Relaxed structures: P-4m2 Ga2AsP(100) [zincblende (110)] on Cmcm BaPdS2(110)

5 cells of Ga2AsP(100) on 3 of BaPdS2(110), with [001] along [001]; the film is strained by +0.8% and −3.1% in the plane and +0.3% along its normal. The learned potential PET-MAD placed the film on the substrate, for up to three pairs of terminations. DFT then relaxed up to 6 Å on each side of the interface, with the rest of the substrate held and the rest of the film rigid, and the same atoms of each slab alone.

The interface (30 As, 24 Ba, 60 Ga, 30 P, 24 Pd and 48 S atoms), relaxed in r2SCAN+rVV10:
216
Lattice="5.6048 0 0 0 18.9562 0 0 0 60.48" pbc="T T F"
S 4.204 4.353 7.743
S 4.204 10.671 7.743
S 4.204 16.99 7.743
Ba 4.206 1.13 7.953
Ba 4.206 7.449 7.953
Ba 4.206 13.768 7.953
S 1.404 6.271 8.774
S 1.404 12.589 8.774
S 1.404 18.908 8.774
Pd 0.011 4.503 9.619
Pd 2.798 4.508 9.624
Pd 0.011 10.822 9.619
Pd 2.798 10.827 9.624
Pd 0.011 17.14 9.619
Pd 2.798 17.145 9.624
S 4.206 2.796 10.492
S 4.206 9.114 10.492
S 4.206 15.433 10.492
S 1.402 4.587 11.571
S 1.402 10.906 11.571
S 1.402 17.225 11.571
Ba 1.404 1.384 11.675
Ba 1.404 7.703 11.675
Ba 1.404 14.021 11.675
Ba 4.204 4.122 13.38
Ba 4.204 10.44 13.38
Ba 4.204 16.759 13.38
S 4.204 0.945 13.47
S 4.204 7.264 13.47
S 4.204 13.582 13.47
S 1.401 2.681 14.573
S 1.401 8.999 14.573
S 1.401 15.318 14.573
Pd 0 0.95 15.379
Pd 2.802 0.95 15.379
Pd 0 7.269 15.379
Pd 2.802 7.269 15.379
Pd 0 13.588 15.379
Pd 2.802 13.588 15.379
S 4.204 5.538 16.186
S 4.204 11.857 16.186
S 4.204 18.176 16.186
S 1.401 0.955 17.289
S 1.401 7.274 17.289
S 1.401 13.592 17.289
Ba 1.401 4.097 17.379
Ba 1.401 10.416 17.379
Ba 1.401 16.735 17.379
Ba 4.204 0.487 19.1
Ba 4.204 6.806 19.1
Ba 4.204 13.125 19.1
S 4.204 3.629 19.19
S 4.204 9.948 19.19
S 4.204 16.267 19.19
S 1.401 5.365 20.293
S 1.401 11.684 20.293
S 1.401 18.003 20.293
Pd 0 3.634 21.099
Pd 2.802 3.634 21.099
Pd 0 9.953 21.099
Pd 2.802 9.953 21.099
Pd 0 16.272 21.099
Pd 2.802 16.272 21.099
S 4.204 1.904 21.906
S 4.204 8.223 21.906
S 4.204 14.541 21.906
S 1.401 3.639 23.009
S 1.401 9.958 23.009
S 1.401 16.277 23.009
Ba 1.401 0.463 23.099
Ba 1.401 6.781 23.099
Ba 1.401 13.1 23.099
Ba 4.193 3.195 24.804
Ba 4.184 9.559 24.812
Ba 4.19 15.796 24.792
S 4.237 12.644 24.852
S 4.317 0.032 24.969
S 4.258 6.359 24.976
S 1.391 8.07 26.021
S 1.381 14.427 25.973
S 1.436 1.77 26.088
Pd 2.808 12.688 26.791
Pd 5.604 12.677 26.825
Pd 0.103 18.91 26.843
Pd 2.894 0.053 26.874
Pd 0.029 6.337 26.854
Pd 2.83 6.391 26.886
S 4.161 4.597 27.563
S 4.155 10.96 27.629
S 4.233 17.226 27.561
Ba 1.187 9.661 28.616
Ba 1.265 15.931 28.61
S 1.461 12.754 28.671
S 1.626 0.113 28.848
Ba 1.024 3.312 28.804
S 1.56 6.447 28.873
P 4.417 1.355 30.727
P 4.279 8.849 30.691
P 4.296 16.457 30.738
P 4.456 5.063 30.831
Ga 2.971 6.866 30.809
P 4.492 12.691 30.79
Ga 2.989 18.455 30.773
Ga 3.256 10.846 31.271
Ga 3.238 14.501 31.346
Ga 3.312 3.205 31.458
Ga 5.502 8.82 32.739
As 1.466 18.358 32.723
Ga 5.558 1.26 32.798
As 1.471 6.992 32.756
As 1.402 10.745 32.804
Ga 5.493 16.519 32.787
As 1.386 3.207 32.867
Ga 5.548 5.156 32.889
Ga 5.577 12.675 32.869
As 1.39 14.605 32.851
P 4.245 1.289 34.785
Ga 2.876 3.192 34.815
P 4.222 5.112 34.832
Ga 2.843 7.014 34.772
P 4.258 8.881 34.776
Ga 2.855 10.759 34.788
P 4.224 12.673 34.809
Ga 2.867 14.593 34.805
P 4.241 16.49 34.801
Ga 2.83 18.367 34.758
Ga 5.563 1.3 36.753
As 1.43 3.198 36.754
Ga 5.563 5.091 36.753
As 1.43 6.99 36.754
Ga 5.563 8.882 36.753
As 1.43 10.781 36.754
Ga 5.563 12.674 36.753
As 1.43 14.572 36.754
Ga 5.563 16.465 36.753
As 1.43 18.363 36.754
P 4.233 1.32 38.715
Ga 2.852 3.22 38.716
P 4.233 5.112 38.715
Ga 2.852 7.011 38.716
P 4.233 8.903 38.715
Ga 2.852 10.803 38.716
P 4.233 12.694 38.715
Ga 2.852 14.594 38.716
P 4.233 16.485 38.715
Ga 2.852 18.385 38.716
Ga 5.563 1.3 40.678
As 1.43 3.198 40.678
Ga 5.563 5.091 40.678
As 1.43 6.99 40.678
Ga 5.563 8.882 40.678
As 1.43 10.781 40.678
Ga 5.563 12.674 40.678
As 1.43 14.572 40.678
Ga 5.563 16.465 40.678
As 1.43 18.363 40.678
P 4.233 1.32 42.639
Ga 2.852 3.22 42.641
P 4.233 5.112 42.639
Ga 2.852 7.011 42.641
P 4.233 8.903 42.639
Ga 2.852 10.803 42.641
P 4.233 12.694 42.639
Ga 2.852 14.594 42.641
P 4.233 16.485 42.639
Ga 2.852 18.385 42.641
Ga 5.563 1.3 44.602
As 1.43 3.198 44.603
Ga 5.563 5.091 44.602
As 1.43 6.99 44.603
Ga 5.563 8.882 44.602
As 1.43 10.781 44.603
Ga 5.563 12.674 44.602
As 1.43 14.572 44.603
Ga 5.563 16.465 44.602
As 1.43 18.363 44.603
P 4.233 1.32 46.564
Ga 2.852 3.22 46.566
P 4.233 5.112 46.564
Ga 2.852 7.011 46.566
P 4.233 8.903 46.564
Ga 2.852 10.803 46.566
P 4.233 12.694 46.564
Ga 2.852 14.594 46.566
P 4.233 16.485 46.564
Ga 2.852 18.385 46.566
Ga 5.586 1.322 48.495
Ga 5.586 5.113 48.495
Ga 5.586 8.904 48.495
Ga 5.586 12.695 48.495
Ga 5.586 16.487 48.495
As 1.466 3.217 48.557
As 1.466 7.008 48.557
As 1.466 10.799 48.557
As 1.466 14.591 48.557
As 1.466 18.382 48.557
P 4.231 1.324 50.445
P 4.231 5.115 50.445
P 4.231 8.906 50.445
P 4.231 12.697 50.445
P 4.231 16.489 50.445
Ga 2.847 3.22 50.606
Ga 2.847 7.011 50.606
Ga 2.847 10.802 50.606
Ga 2.847 14.593 50.606
Ga 2.847 18.385 50.606
Ga 0.378 1.322 51.978
Ga 0.378 5.114 51.978
Ga 0.378 8.905 51.978
Ga 0.378 12.696 51.978
Ga 0.378 16.487 51.978
As 1.597 3.217 52.735
As 1.597 7.008 52.735
As 1.597 10.799 52.735
As 1.597 14.591 52.735
As 1.597 18.382 52.735

The strained slab of P-4m2 Ga2AsP(100) [zincblende (110)] alone (30 As, 60 Ga and 30 P atoms), relaxed in r2SCAN+rVV10:
120
Lattice="5.6048 0 0 0 18.9562 0 0 0 35.84" pbc="T T F"
P 4.404 1.306 6.901
P 4.404 5.097 6.901
P 4.404 8.888 6.901
P 4.404 12.679 6.901
P 4.404 16.471 6.901
Ga 3.232 3.201 7.465
Ga 3.232 6.992 7.465
Ga 3.232 10.784 7.465
Ga 3.232 14.575 7.465
Ga 3.232 18.366 7.465
Ga 5.543 1.306 8.98
As 1.419 3.201 9.029
Ga 5.543 5.097 8.98
As 1.419 6.992 9.029
Ga 5.543 8.888 8.98
As 1.419 10.784 9.029
Ga 5.543 12.679 8.98
As 1.419 14.575 9.029
Ga 5.543 16.47 8.98
As 1.419 18.366 9.029
P 4.249 1.306 10.986
Ga 2.864 3.202 11.001
P 4.249 5.097 10.986
Ga 2.864 6.993 11.001
P 4.249 8.889 10.986
Ga 2.864 10.784 11.001
P 4.249 12.68 10.986
Ga 2.864 14.576 11.001
P 4.249 16.471 10.986
Ga 2.864 18.367 11.001
Ga 5.566 1.299 12.953
As 1.433 3.197 12.954
Ga 5.566 5.09 12.953
As 1.433 6.989 12.954
Ga 5.566 8.881 12.953
As 1.433 10.78 12.954
Ga 5.566 12.672 12.953
As 1.433 14.571 12.954
Ga 5.566 16.464 12.953
As 1.433 18.362 12.954
P 4.236 1.319 14.915
Ga 2.856 3.219 14.917
P 4.236 5.111 14.915
Ga 2.856 7.01 14.917
P 4.236 8.902 14.915
Ga 2.856 10.802 14.917
P 4.236 12.693 14.915
Ga 2.856 14.593 14.917
P 4.236 16.484 14.915
Ga 2.856 18.384 14.917
Ga 5.566 1.299 16.878
As 1.433 3.197 16.879
Ga 5.566 5.09 16.878
As 1.433 6.989 16.879
Ga 5.566 8.881 16.878
As 1.433 10.78 16.879
Ga 5.566 12.672 16.878
As 1.433 14.571 16.879
Ga 5.566 16.464 16.878
As 1.433 18.362 16.879
P 4.236 1.319 18.84
Ga 2.856 3.219 18.841
P 4.236 5.111 18.84
Ga 2.856 7.01 18.841
P 4.236 8.902 18.84
Ga 2.856 10.802 18.841
P 4.236 12.693 18.84
Ga 2.856 14.593 18.841
P 4.236 16.484 18.84
Ga 2.856 18.384 18.841
Ga 5.566 1.299 20.803
As 1.433 3.197 20.803
Ga 5.566 5.09 20.803
As 1.433 6.989 20.803
Ga 5.566 8.881 20.803
As 1.433 10.78 20.803
Ga 5.566 12.672 20.803
As 1.433 14.571 20.803
Ga 5.566 16.464 20.803
As 1.433 18.362 20.803
P 4.236 1.319 22.765
Ga 2.856 3.219 22.766
P 4.236 5.111 22.765
Ga 2.856 7.01 22.766
P 4.236 8.902 22.765
Ga 2.856 10.802 22.766
P 4.236 12.693 22.765
Ga 2.856 14.593 22.766
P 4.236 16.484 22.765
Ga 2.856 18.384 22.766
Ga 5.589 1.321 24.695
Ga 5.589 5.112 24.695
Ga 5.589 8.903 24.695
Ga 5.589 12.694 24.695
Ga 5.589 16.485 24.695
As 1.47 3.216 24.758
As 1.47 7.007 24.758
As 1.47 10.798 24.758
As 1.47 14.589 24.758
As 1.47 18.381 24.758
P 4.235 1.323 26.645
P 4.235 5.114 26.645
P 4.235 8.905 26.645
P 4.235 12.696 26.645
P 4.235 16.488 26.645
Ga 2.851 3.219 26.806
Ga 2.851 7.01 26.806
Ga 2.851 10.801 26.806
Ga 2.851 14.592 26.806
Ga 2.851 18.384 26.806
Ga 0.382 1.321 28.178
Ga 0.382 5.112 28.178
Ga 0.382 8.904 28.178
Ga 0.382 12.695 28.178
Ga 0.382 16.486 28.178
As 1.601 3.216 28.935
As 1.601 7.007 28.935
As 1.601 10.798 28.935
As 1.601 14.589 28.935
As 1.601 18.381 28.935

The interface (30 As, 24 Ba, 60 Ga, 30 P, 24 Pd and 48 S atoms), relaxed in r2SCAN+rVV10:
216
Lattice="5.6048 0 0 0 18.9562 0 0 0 60.48" pbc="T T F"
S 4.204 4.353 7.749
S 4.204 10.671 7.749
S 4.204 16.99 7.749
Ba 4.206 1.13 7.959
Ba 4.206 7.449 7.959
Ba 4.206 13.768 7.959
S 1.404 6.271 8.78
S 1.404 12.589 8.78
S 1.404 18.908 8.78
Pd 0.011 4.503 9.626
Pd 2.798 4.508 9.63
Pd 0.011 10.822 9.626
Pd 2.798 10.827 9.63
Pd 0.011 17.14 9.626
Pd 2.798 17.145 9.63
S 4.206 2.796 10.498
S 4.206 9.114 10.498
S 4.206 15.433 10.498
S 1.402 4.587 11.578
S 1.402 10.906 11.578
S 1.402 17.225 11.578
Ba 1.404 1.384 11.681
Ba 1.404 7.703 11.681
Ba 1.404 14.021 11.681
Ba 4.204 4.122 13.386
Ba 4.204 10.44 13.386
Ba 4.204 16.759 13.386
S 4.204 0.945 13.476
S 4.204 7.264 13.476
S 4.204 13.582 13.476
S 1.401 2.681 14.579
S 1.401 8.999 14.579
S 1.401 15.318 14.579
Pd 0 0.95 15.385
Pd 2.802 0.95 15.385
Pd 0 7.269 15.385
Pd 2.802 7.269 15.385
Pd 0 13.588 15.385
Pd 2.802 13.588 15.385
S 4.204 5.538 16.192
S 4.204 11.857 16.192
S 4.204 18.176 16.192
S 1.401 0.955 17.295
S 1.401 7.274 17.295
S 1.401 13.592 17.295
Ba 1.401 4.097 17.385
Ba 1.401 10.416 17.385
Ba 1.401 16.735 17.385
Ba 4.204 0.487 19.106
Ba 4.204 6.806 19.106
Ba 4.204 13.125 19.106
S 4.204 3.629 19.196
S 4.204 9.948 19.196
S 4.204 16.267 19.196
S 1.401 5.365 20.299
S 1.401 11.684 20.299
S 1.401 18.003 20.299
Pd 0 3.634 21.105
Pd 2.802 3.634 21.105
Pd 0 9.953 21.105
Pd 2.802 9.953 21.105
Pd 0 16.272 21.105
Pd 2.802 16.272 21.105
S 4.204 1.904 21.912
S 4.204 8.223 21.912
S 4.204 14.541 21.912
S 1.401 3.639 23.015
S 1.401 9.958 23.015
S 1.401 16.277 23.015
Ba 1.401 0.463 23.105
Ba 1.401 6.781 23.105
Ba 1.401 13.1 23.105
Ba 4.207 3.189 24.822
Ba 4.203 9.556 24.816
S 4.241 12.643 24.838
Ba 4.207 15.801 24.797
S 4.33 0.029 25.002
S 4.27 6.355 25.015
S 1.42 8.059 26.039
S 1.409 14.431 25.953
S 1.469 1.762 26.099
Pd 0.017 12.686 26.8
Pd 2.828 12.694 26.781
Pd 2.916 0.042 26.912
Pd 0.046 6.34 26.891
Pd 2.853 6.388 26.927
Pd 0.123 18.915 26.882
S 4.199 4.582 27.589
S 4.194 10.967 27.616
S 4.267 17.221 27.588
Ba 1.282 9.691 28.6
Ba 1.355 15.928 28.575
S 1.458 12.771 28.653
Ba 1.2 3.337 28.764
S 1.62 0.108 28.882
S 1.555 6.475 28.911
As 4.399 1.328 30.698
As 4.269 8.813 30.688
As 4.28 16.383 30.738
As 4.439 4.992 30.822
As 4.44 12.626 30.772
Ga 2.902 18.408 30.934
Ga 2.886 6.826 30.98
Ga 3.185 10.774 31.522
Ga 3.165 14.45 31.562
Ga 3.234 3.148 31.656
Ga 0.021 1.226 32.831
Ga 5.584 8.774 32.798
Ga 5.576 16.458 32.843
P 1.434 18.315 32.843
Ga 0.014 5.082 32.938
P 1.438 6.932 32.88
Ga 0.037 12.622 32.901
P 1.378 3.15 33.025
P 1.38 10.695 32.977
P 1.369 14.544 33.007
As 4.238 1.231 34.863
As 4.21 5.058 34.917
Ga 2.725 6.955 34.886
As 4.245 8.822 34.861
Ga 2.747 10.706 34.932
As 4.217 12.618 34.892
Ga 2.755 14.536 34.94
As 4.228 16.441 34.883
Ga 2.712 18.316 34.869
Ga 2.766 3.133 34.954
Ga 0.026 1.259 36.864
P 1.407 3.151 36.863
Ga 0.026 5.05 36.864
P 1.407 6.942 36.863
Ga 0.026 8.841 36.864
P 1.407 10.733 36.863
Ga 0.026 12.633 36.864
P 1.407 14.524 36.863
Ga 0.026 16.424 36.864
P 1.407 18.316 36.863
As 4.209 1.237 38.826
Ga 2.737 3.13 38.826
As 4.209 5.028 38.826
Ga 2.737 6.921 38.826
As 4.209 8.82 38.826
Ga 2.737 10.713 38.826
As 4.209 12.611 38.826
Ga 2.737 14.504 38.826
As 4.209 16.402 38.826
Ga 2.737 18.295 38.826
Ga 0.026 1.259 40.789
P 1.407 3.151 40.788
Ga 0.026 5.05 40.789
P 1.407 6.942 40.788
Ga 0.026 8.841 40.789
P 1.407 10.733 40.788
Ga 0.026 12.633 40.789
P 1.407 14.524 40.788
Ga 0.026 16.424 40.789
P 1.407 18.316 40.788
As 4.209 1.237 42.751
Ga 2.737 3.13 42.751
As 4.209 5.028 42.751
Ga 2.737 6.921 42.751
As 4.209 8.82 42.751
Ga 2.737 10.713 42.751
As 4.209 12.611 42.751
Ga 2.737 14.504 42.751
As 4.209 16.402 42.751
Ga 2.737 18.295 42.751
Ga 0.026 1.259 44.714
P 1.407 3.151 44.712
Ga 0.026 5.05 44.714
P 1.407 6.942 44.712
Ga 0.026 8.841 44.714
P 1.407 10.733 44.712
Ga 0.026 12.633 44.714
P 1.407 14.524 44.712
Ga 0.026 16.424 44.714
P 1.407 18.316 44.712
As 4.209 1.237 46.676
Ga 2.737 3.13 46.675
As 4.209 5.028 46.676
Ga 2.737 6.921 46.675
As 4.209 8.82 46.676
Ga 2.737 10.713 46.675
As 4.209 12.611 46.676
Ga 2.737 14.504 46.675
As 4.209 16.402 46.676
Ga 2.737 18.295 46.675
Ga 0.035 1.245 48.626
P 1.424 3.14 48.64
Ga 0.035 5.036 48.626
P 1.424 6.931 48.64
Ga 0.035 8.828 48.626
P 1.424 10.722 48.64
Ga 0.035 12.619 48.626
P 1.424 14.514 48.64
Ga 0.035 16.41 48.626
P 1.424 18.305 48.64
As 4.198 1.246 50.596
As 4.198 5.037 50.596
As 4.198 8.828 50.596
As 4.198 12.62 50.596
As 4.198 16.411 50.596
Ga 2.724 3.142 50.65
Ga 2.724 6.933 50.65
Ga 2.724 10.725 50.65
Ga 2.724 14.516 50.65
Ga 2.724 18.307 50.65
Ga 0.399 1.244 52.164
Ga 0.399 5.036 52.164
Ga 0.399 8.827 52.164
Ga 0.399 12.618 52.164
Ga 0.399 16.409 52.164
P 1.571 3.14 52.724
P 1.571 6.932 52.724
P 1.571 10.723 52.724
P 1.571 14.514 52.724
P 1.571 18.305 52.724

The strained slab of P-4m2 Ga2AsP(100) [zincblende (110)] alone (30 As, 60 Ga and 30 P atoms), relaxed in r2SCAN+rVV10:
120
Lattice="5.6048 0 0 0 18.9562 0 0 0 35.84" pbc="T T F"
As 4.392 1.243 6.905
As 4.39 5.035 6.907
As 4.391 8.826 6.906
As 4.39 12.617 6.906
As 4.391 16.409 6.906
Ga 3.171 3.139 7.66
Ga 3.17 6.932 7.66
Ga 3.171 10.722 7.659
Ga 3.17 14.514 7.66
Ga 3.17 18.305 7.66
Ga 0.033 1.246 9.034
Ga 0.033 5.038 9.034
Ga 0.033 8.831 9.035
Ga 0.032 12.621 9.034
Ga 0.033 16.413 9.033
P 1.417 3.142 9.191
P 1.417 6.934 9.191
P 1.417 10.725 9.19
P 1.417 14.515 9.191
P 1.418 18.307 9.191
As 4.254 1.244 11.082
Ga 2.767 3.14 11.143
As 4.254 5.035 11.082
Ga 2.767 6.931 11.143
As 4.254 8.826 11.082
Ga 2.767 10.722 11.142
As 4.253 12.618 11.082
Ga 2.767 14.514 11.143
As 4.254 16.409 11.081
Ga 2.767 18.305 11.142
Ga 0.035 1.247 13.075
P 1.415 3.139 13.074
Ga 0.035 5.039 13.075
P 1.415 6.93 13.074
Ga 0.035 8.83 13.075
P 1.415 10.721 13.074
Ga 0.035 12.621 13.075
P 1.415 14.513 13.074
Ga 0.035 16.412 13.075
P 1.415 18.304 13.074
As 4.217 1.226 15.037
Ga 2.745 3.118 15.037
As 4.217 5.017 15.037
Ga 2.745 6.91 15.037
As 4.217 8.808 15.037
Ga 2.745 10.701 15.037
As 4.217 12.599 15.037
Ga 2.745 14.492 15.037
As 4.217 16.391 15.037
Ga 2.745 18.283 15.037
Ga 0.035 1.247 17
P 1.415 3.139 16.999
Ga 0.035 5.039 17
P 1.415 6.93 16.999
Ga 0.035 8.83 17
P 1.415 10.721 16.999
Ga 0.035 12.621 17
P 1.415 14.513 16.999
Ga 0.035 16.412 17
P 1.415 18.304 16.999
As 4.217 1.226 18.962
Ga 2.745 3.118 18.962
As 4.217 5.017 18.962
Ga 2.745 6.91 18.962
As 4.217 8.808 18.962
Ga 2.745 10.701 18.962
As 4.217 12.599 18.962
Ga 2.745 14.492 18.962
As 4.217 16.391 18.962
Ga 2.745 18.283 18.962
Ga 0.035 1.247 20.925
P 1.415 3.139 20.923
Ga 0.035 5.039 20.925
P 1.415 6.93 20.923
Ga 0.035 8.83 20.925
P 1.415 10.721 20.923
Ga 0.035 12.621 20.925
P 1.415 14.513 20.923
Ga 0.035 16.412 20.925
P 1.415 18.304 20.923
As 4.217 1.226 22.887
Ga 2.745 3.118 22.886
As 4.217 5.017 22.887
Ga 2.745 6.91 22.886
As 4.217 8.808 22.887
Ga 2.745 10.701 22.886
As 4.217 12.599 22.887
Ga 2.745 14.492 22.886
As 4.217 16.391 22.887
Ga 2.745 18.283 22.886
Ga 0.044 1.233 24.837
Ga 0.044 5.025 24.837
Ga 0.044 8.816 24.837
Ga 0.044 12.607 24.837
Ga 0.044 16.398 24.837
P 1.432 3.128 24.852
P 1.432 6.92 24.852
P 1.432 10.711 24.852
P 1.432 14.502 24.852
P 1.432 18.293 24.852
As 4.207 1.234 26.807
As 4.207 5.025 26.807
As 4.207 8.817 26.807
As 4.207 12.608 26.807
As 4.207 16.399 26.807
Ga 2.732 3.131 26.861
Ga 2.732 6.922 26.861
Ga 2.732 10.713 26.861
Ga 2.732 14.504 26.861
Ga 2.732 18.296 26.861
Ga 0.408 1.233 28.376
Ga 0.408 5.024 28.376
Ga 0.408 8.815 28.376
Ga 0.408 12.607 28.376
Ga 0.408 16.398 28.376
P 1.58 3.129 28.935
P 1.58 6.92 28.935
P 1.58 10.711 28.935
P 1.58 14.502 28.935
P 1.58 18.294 28.935
